Relaxed surfaces of Ga8BiAs7 (F-43m)

Miller indices refer to the conventional cell with roughly a = 11.7 Å. A slab's termination, or an adsorbate's site, needn't be the most stable one. Unless it was free, the lattice is the bulk crystal's, which may come from another functional.

A (110) slab (21 As, 3 Bi and 24 Ga atoms), relaxed in r2SCAN+rVV10 with the first 16 atoms held:
48
Lattice="8.1049 0 0 0 11.4621 0 0 0 24.6929" pbc="T T F"
As 0 0 11.282
As 4.052 0 11.282
Ga 2.033 1.428 11.282
Ga 6.072 1.428 11.282
As 0 5.731 11.282
Bi 4.052 5.731 11.282
Ga 1.925 7.236 11.282
Ga 6.18 7.236 11.282
Ga 0 9.957 13.207
As 2.026 2.866 13.308
As 6.079 2.866 13.308
Ga 0 4.303 13.315
As 2.026 8.597 13.309
As 6.078 8.597 13.309
Ga 4.052 10.034 13.302
Ga 4.052 4.226 13.41
Bi 0 11.214 6.613
As 4.052 5.637 7.025
As 0 5.606 7.116
As 4.052 11.3 7.111
Ga 2.062 1.069 7.655
Ga 6.043 1.069 7.655
Ga 2.03 6.779 7.783
Ga 6.075 6.779 7.783
Ga 4.052 4.23 9.06
Ga 0 4.324 9.222
Ga 0 10.121 9.165
Ga 4.052 10.066 9.242
As 2.008 2.865 9.269
As 6.097 2.865 9.269
As 2.002 8.678 9.296
As 6.103 8.678 9.296
As 4.052 0.033 15.327
As 0 5.773 15.285
As 4.052 5.782 15.3
Ga 2.026 7.182 15.35
Ga 6.079 7.182 15.35
Bi 0 0 15.431
Ga 2.134 1.567 15.416
Ga 5.971 1.567 15.416
Ga 0 3.933 16.864
Ga 4.052 4.03 16.939
Ga 4.052 9.6 16.879
Ga 0 9.386 17.059
As 2.055 2.811 17.55
As 6.05 2.811 17.55
As 2.102 8.287 17.557
As 6.003 8.287 17.557

A (310) slab (42 As, 6 Bi and 48 Ga atoms), relaxed in r2SCAN+rVV10:
96
Lattice="11.4621 0 0 0 18.1232 0 0 0 25.3341" pbc="T T F"
As 2.487 8.541 7.28
As 2.251 17.77 7.298
Bi 0.494 10.505 7.536
As 0.466 1.307 7.86
As 5.744 1.805 7.894
Ga 4.866 4.011 7.97
As 5.782 10.666 8.033
Ga 4.906 12.871 8.074
Ga 6.81 14.407 8.492
Ga 6.597 5.642 8.575
Ga 1.696 6.752 8.63
Ga 1.757 15.834 8.64
As 8.67 4.489 8.777
Ga 4.034 0.369 8.879
As 8.853 13.26 8.886
As 2.755 4.576 9.032
Ga 4.118 9.206 9.057
As 2.778 13.635 9.062
Ga 10.398 9.283 9.318
Ga 10.497 0.174 9.437
Ga 7.163 2.729 9.744
Bi 5.709 16.496 9.72
Ga 1.461 2.537 9.776
Ga 1.348 11.722 9.887
Ga 7.169 11.671 9.852
As 5.572 7.336 9.964
As 11.335 7.219 10.131
As 11.365 16.169 10.14
Ga 9.746 5.418 10.732
As 8.595 0.921 10.776
As 8.609 9.918 10.835
Ga 9.869 14.306 10.849
Ga 4.214 5.463 10.921
As 2.784 10.031 10.947
Ga 4.248 14.54 10.895
As 2.865 0.91 10.959
As 5.711 3.607 11.645
Bi 11.435 3.603 11.694
Ga 7.181 8.085 11.659
As 11.459 12.626 11.746
As 5.712 12.691 11.677
Ga 7.201 17.272 11.796
Ga 1.371 8.215 11.881
Ga 1.394 17.221 11.864
As 8.519 6.305 12.626
Ga 4.211 11.011 12.641
As 8.563 15.399 12.627
Ga 9.942 1.675 12.693
Ga 4.319 1.864 12.669
As 2.788 6.381 12.708
Ga 10.05 10.822 12.666
As 2.832 15.41 12.707
Ga 7.102 4.471 13.453
Ga 1.47 13.538 13.539
Ga 7.125 13.588 13.47
As 5.728 0.06 13.588
Bi 5.704 9.083 13.64
Ga 1.45 4.601 13.676
As 11.442 9.079 13.689
As 11.443 18.119 13.657
As 8.515 2.655 14.387
Ga 9.945 7.223 14.413
As 8.596 11.776 14.375
Ga 9.979 16.269 14.439
As 2.878 2.769 14.499
Ga 4.138 16.503 14.485
Ga 4.015 7.268 14.602
As 2.864 11.765 14.558
As 5.604 5.467 15.203
As 5.634 14.641 15.194
Ga 7.08 0.965 15.447
As 11.304 5.35 15.37
Ga 1.438 1.015 15.482
Ga 1.432 9.957 15.591
Ga 7.192 10.149 15.559
Bi 11.44 14.313 15.614
Ga 4.766 12.512 15.898
Ga 4.667 3.403 16.016
Ga 9.849 3.48 16.277
As 8.486 8.11 16.302
As 8.509 17.174 16.272
As 3.122 17.55 16.448
Ga 9.765 12.317 16.455
As 2.939 8.198 16.557
Ga 7.427 5.935 16.704
Ga 7.488 14.976 16.694
Ga 0.866 7.045 16.759
Ga 1.079 16.402 16.842
As 0.051 2.021 17.301
Ga 10.637 17.938 17.26
Ga 10.597 8.675 17.365
As 0.012 10.881 17.44
As 6.197 11.379 17.474
Bi 6.225 2.182 17.798
As 7.982 13.039 18.036
As 8.218 4.145 18.054

A (311) slab (21 As, 3 Bi and 24 Ga atoms), relaxed in r2SCAN+rVV10 with the first 16 atoms held:
48
Lattice="8.1049 0 0 -4.0525 13.4405 0 0 0 23.6404" pbc="T T F"
As 2.026 0.611 10.686
As 6.078 0.611 10.686
Bi 0 7.331 10.686
As 4.052 7.331 10.686
Ga 0 4.765 11.14
Ga 4.052 4.883 11.111
Ga -2.033 11.606 11.122
Ga 2.033 11.606 11.122
As 2.026 4.277 12.414
As 6.078 4.277 12.414
As 0 10.997 12.414
As 4.052 10.997 12.414
Ga 1.925 1.863 12.781
Ga 6.18 1.863 12.781
Ga 4.052 8.561 12.845
Ga 0 8.614 12.954
Bi 7.255 0.218 6.783
As 4.47 0.04 7.12
As 2.806 6.722 7.07
As 5.322 6.741 7.086
Ga 3.967 11.416 8.004
Ga 2.168 4.66 8.138
Ga 5.976 4.68 8.149
Ga 0.099 11.341 8.125
As 0.022 3.682 8.883
As -2.062 10.43 8.878
As 4.072 3.479 9.031
As 2.079 10.256 8.994
Ga 2.196 7.784 9.233
Ga -2.199 7.892 9.221
Ga -0.042 1.129 9.314
Ga 4.085 1.023 9.374
As 0.01 1.133 14.089
As 2.064 7.883 14.11
As -2.046 7.954 14.117
Bi 4.01 1.223 14.266
Ga 2.087 5.416 14.643
Ga 6.179 5.551 14.63
Ga 0.023 12.041 14.712
Ga 4.056 12.056 14.671
Ga -0.66 2.887 15.657
Ga -1.223 9.527 15.797
Ga 1.289 9.496 15.761
Ga 4.977 3.08 15.911
As 0.104 5.101 16.007
As 4.127 5.283 16.02
As -2.045 11.73 16.066
As 2.073 11.709 16.076

A (311) slab (42 As, 6 Bi and 48 Ga atoms), relaxed in r2SCAN+rVV10 with the first 40 atoms held:
96
Lattice="14.0381 0 0 4.6794 15.5198 0 0 0 24.8279" pbc="T T F"
Ga 14.038 2.01 10.512
Ga 15.267 6.085 10.512
Ga 16.378 9.77 10.512
Ga 17.606 13.845 10.512
Ga 7.027 2.114 10.576
Ga 9.367 9.874 10.576
Ga 8.248 5.979 10.686
Ga 10.587 13.738 10.686
As 5.849 0.353 11.873
As 12.868 0.353 11.874
As 7.019 4.232 11.873
Bi 14.038 4.233 11.873
As 8.189 8.113 11.873
As 15.208 8.113 11.874
As 9.358 11.992 11.873
Bi 16.378 11.993 11.873
Ga 3.506 1.052 12.31
Ga 10.525 1.059 12.298
Ga 4.679 4.945 12.31
Ga 11.581 4.974 12.327
Ga 5.845 8.812 12.31
Ga 12.864 8.819 12.298
Ga 7.019 12.705 12.31
Ga 13.921 12.733 12.327
As 3.51 3.174 13.601
As 10.529 3.174 13.602
As 4.679 7.054 13.601
As 11.699 7.055 13.602
As 5.849 10.934 13.601
As 12.868 10.934 13.602
As 7.019 14.814 13.601
As 14.038 14.814 13.602
Ga 8.248 3.968 13.968
Ga 9.359 7.654 13.968
Ga 2.347 7.758 14.032
Ga 10.587 11.728 13.968
Ga 11.698 15.414 13.968
Ga 4.687 15.517 14.032
Ga 1.229 3.862 14.142
Ga 3.568 11.622 14.142
Ga 16.037 7.836 8.034
Bi 6.91 5.654 8.143
Bi 9.457 13.223 8.099
As 14.293 6.088 8.235
As 15.558 10.266 8.23
As 12.786 1.705 8.347
As 16.743 14.791 8.338
As 6.108 2.937 8.379
As 8.434 10.606 8.38
Ga 4.486 7.028 8.651
Ga 12.291 6.925 9.235
Ga 13.426 10.706 9.228
Ga 7.497 14.62 9.203
Ga 10.985 2.939 9.344
Ga 14.57 14.751 9.345
Ga 3.957 3.154 9.36
Ga 6.264 10.862 9.367
As 2.423 1.36 10.074
As 10.611 5.277 10.054
As 4.748 9.096 10.111
As 11.743 9.154 10.101
As 12.952 13.025 10.06
As 9.302 1.417 10.181
As 3.505 5.368 10.211
As 5.852 13.113 10.162
As 10.311 13.823 15.217
As 13.916 2.081 15.345
As 8.118 6.012 15.3
As 15.228 6.022 15.313
As 16.323 9.857 15.313
As 17.474 13.832 15.363
Bi 9.377 9.927 15.48
Bi 7.42 1.992 15.631
Ga 11.498 2.8 15.83
Ga 12.889 6.599 15.824
Ga 5.715 6.762 15.841
Ga 13.967 10.529 15.815
Ga 15.097 14.563 15.811
Ga 4.633 2.809 15.932
Ga 6.828 10.617 15.892
Ga 7.847 14.548 15.923
Ga 12.157 13.272 16.524
As 9.899 1.205 16.938
Ga 1.683 2.406 16.93
Ga 9.98 6.163 16.878
Ga 2.489 4.771 16.95
Ga 4.029 10.136 16.985
Ga 4.704 12.553 17.001
Ga 10.871 8.468 17.124
As 11.874 4.779 17.204
As 4.846 4.913 17.224
As 13.231 8.651 17.23
As 14.224 12.62 17.228
As 3.584 1.008 17.275
As 5.928 8.753 17.272
As 7.059 12.68 17.279

A (331) slab (28 As, 4 Bi and 32 Ga atoms), relaxed in r2SCAN+rVV10 with the first 32 atoms held:
64
Lattice="8.1049 0 0 4.0525 17.6643 0 0 0 24.009" pbc="T T F"
Ga 1.925 7.972 9.86
Ga 6.18 7.972 9.86
Ga 8.105 16.741 9.882
Ga 4.052 16.688 9.992
Bi 4.052 6.508 10.205
As 8.105 6.508 10.205
As 6.079 15.34 10.205
As 10.131 15.34 10.205
Ga 8.105 11.063 11.108
Ga 2.033 2.32 11.192
Ga 6.072 2.32 11.192
Ga 4.052 11.159 11.183
As 4.052 0.93 11.52
As 8.105 0.93 11.52
As 6.078 9.762 11.52
As 10.131 9.762 11.52
Ga 8.105 5.584 12.511
Ga 5.977 14.48 12.489
Ga 10.233 14.48 12.489
Ga 4.052 5.532 12.621
As 2.026 4.184 12.834
As 6.079 4.184 12.834
As 4.052 13.015 12.834
Bi 8.105 13.016 12.834
Ga 4.052 17.571 13.738
Ga 4.052 0.003 13.813
Ga 6.085 8.828 13.822
Ga 10.124 8.828 13.822
As 4.052 7.438 14.149
As 8.105 7.438 14.149
As 6.079 16.27 14.149
As 10.131 16.27 14.149
Bi 4.052 17.099 7.166
As 1.999 8.569 7.416
As 6.106 8.569 7.416
As 8.105 17.413 7.492
Ga 8.105 9.872 7.631
Ga 2.03 1.013 7.737
Ga 6.074 1.013 7.737
Ga 4.052 9.787 7.748
Ga 4.052 4.585 8.343
As 8.105 12.045 8.697
As 2.055 3.185 8.815
As 6.05 3.185 8.815
As 4.052 12.02 8.755
Ga 8.105 4.399 9.031
Ga 6.076 13.31 8.99
Ga 10.133 13.31 8.99
Ga 2.118 3.188 15.148
Ga 5.987 3.188 15.148
Ga 4.052 11.819 15.152
Ga 8.105 11.731 15.328
As 4.052 1.684 15.592
As 6.037 10.446 15.617
As 10.173 10.446 15.617
Bi 8.105 1.551 15.879
Ga 8.105 5.889 16.03
Ga 6.083 14.624 15.979
Ga 10.127 14.624 15.979
Ga 4.052 5.975 16.086
As 4.052 13.667 16.844
As 2.044 4.937 16.917
As 6.061 4.937 16.917
As 8.105 13.691 16.906

A (531) slab (42 As, 6 Bi and 48 Ga atoms), relaxed in r2SCAN+rVV10 with the first 36 atoms held:
96
Lattice="14.0381 0 0 -2.3397 13.8418 0 0 0 26.0749" pbc="T T F"
Ga 5.79 2.106 11.008
Ga 12.81 2.284 11.105
Ga 11.691 9.095 11.095
Ga 4.679 9.036 11.202
As 3.509 1.78 11.82
As 10.528 1.779 11.819
As 2.339 8.701 11.819
As 9.359 8.701 11.819
Ga 9.476 3.975 12.025
Ga 2.34 3.959 12.054
Ga 1.174 10.88 12.067
Ga 8.193 10.868 12.061
As 0 3.559 12.788
Bi 7.019 3.559 12.788
As -1.17 10.48 12.788
As 5.849 10.481 12.788
Ga 12.81 5.665 12.945
Ga 5.79 5.844 13.042
Ga 4.672 12.654 13.033
Ga 11.698 12.596 13.14
As 3.509 5.339 13.757
As 10.528 5.339 13.757
As 2.34 12.26 13.757
As 9.358 12.26 13.757
Ga 3.513 0.586 13.998
Ga 10.532 0.598 14.005
Ga 2.457 7.534 13.962
Ga 9.359 7.518 13.992
As 1.17 0.198 14.725
As 8.189 0.198 14.725
Bi 0 7.119 14.725
As 7.019 7.119 14.726
Ga 5.79 9.224 14.883
Ga -0.008 2.372 14.97
Ga -1.229 9.403 14.98
Ga 7.019 2.313 15.077
As 2.378 1.394 7.798
As 9.363 1.38 7.803
As 8.317 8.095 7.802
As 1.455 8.506 7.917
Ga 4.811 1.074 8.099
Ga 10.759 7.726 8.061
Bi 4.332 10.027 8.511
Ga 7.09 10.081 8.511
Ga 1.188 3.34 8.695
Ga 8.416 3.271 8.73
As 5.931 3.265 8.78
As 12.784 3.297 8.765
As 11.761 10 8.761
Ga 0.178 10.282 8.754
Ga 3.517 12.657 9.018
Ga 11.831 5.587 9.092
Ga 10.393 11.869 9.459
Ga 4.714 5.176 9.653
As 8.037 11.97 9.837
As 9.474 5.135 9.902
As 2.314 5.176 9.888
As 1.243 12.104 9.944
Ga 2.455 0.421 10.037
Ga 9.337 0.491 10.013
Ga 8.236 7.263 10.097
Ga 1.165 7.423 10.059
Bi 11.662 13.79 10.742
As -1.141 6.939 10.866
As 5.891 6.93 10.853
As 4.704 13.808 10.871
As 4.665 2.036 15.65
As 11.683 2.023 15.696
As 3.473 8.973 15.677
As 10.521 8.974 15.657
Ga 3.521 4.215 15.955
Ga 10.585 4.257 15.964
Ga 9.307 11.114 15.969
Ga 2.36 11.229 15.976
As 8.133 3.981 16.568
As -0.096 10.991 16.57
As 1.228 3.585 16.733
Ga 6.81 6.208 17.002
Ga 5.567 12.927 16.963
Ga -1.458 13.23 17.016
Ga -0.173 5.749 17.106
Bi 6.957 10.345 17.083
Ga 3.222 7.3 17.422
Ga 10.114 7.362 17.437
Ga 11.406 0.362 17.454
Ga 4.193 0.585 17.52
As 4.632 5.412 17.819
Ga 0.423 9.102 17.838
As 10.477 12.316 17.816
As 11.522 5.405 17.919
As 3.288 12.475 17.88
Ga 8.766 2.323 18.07
As 7.972 7.808 18.451
Bi 1.841 1.496 18.598
As 9.338 0.207 18.774
As 1.187 7.145 18.804
